Relaxed crystal structures

CuCrF5 (P-1), relaxed in r2SCAN+U:
{"group": "P-1", "cell": {"a": 4.805, "b": 5.167, "c": 3.793, "alpha": 76.2, "beta": 70.59, "gamma": 92.52}, "sites": [["Cr", "1a", 0, 0, 0], ["Cu", "1e", 0.5, 0.5, 0], ["F", "1b", 0, 0, 0.5], ["F", "2i", 0.3427, 0.8211, 0.9027], ["F", "2i", 0.2478, 0.3413, 0.784]]}

Ag2CrF6 (C2), relaxed in r2SCAN+U:
{"group": "C2", "cell": {"a": 5.685, "b": 9.545, "c": 4.693, "beta": 87.18}, "sites": [["Cr", "2a", 0, 0, 0], ["Ag", "2a", 0, 0.3339, 0], ["Ag", "2b", 0, 0.6618, 0.5], ["F", "4c", 0.8558, 0.1488, 0.2312], ["F", "4c", 0.2816, 0.0013, 0.2049], ["F", "4c", 0.8636, 0.8621, 0.2388]]}

Ag2CrF6 (P1), relaxed in r2SCAN+U:
{"group": "P1", "cell": {"a": 5.825, "b": 5.458, "c": 5.441, "alpha": 64.49, "beta": 63.82, "gamma": 59.01}, "sites": [["Ag", "1a", 0, 0, 0], ["Ag", "1a", 0.2574, 0.2501, 0.2204], ["Cr", "1a", 0.4998, 0.4871, 0.5003], ["F", "1a", 0.681, 0.1453, 0.377], ["F", "1a", 0.2965, 0.842, 0.6161], ["F", "1a", 0.3446, 0.6926, 0.1904], ["F", "1a", 0.6481, 0.2792, 0.8157], ["F", "1a", 0.1988, 0.3793, 0.7329], ["F", "1a", 0.8007, 0.5968, 0.2778]]}
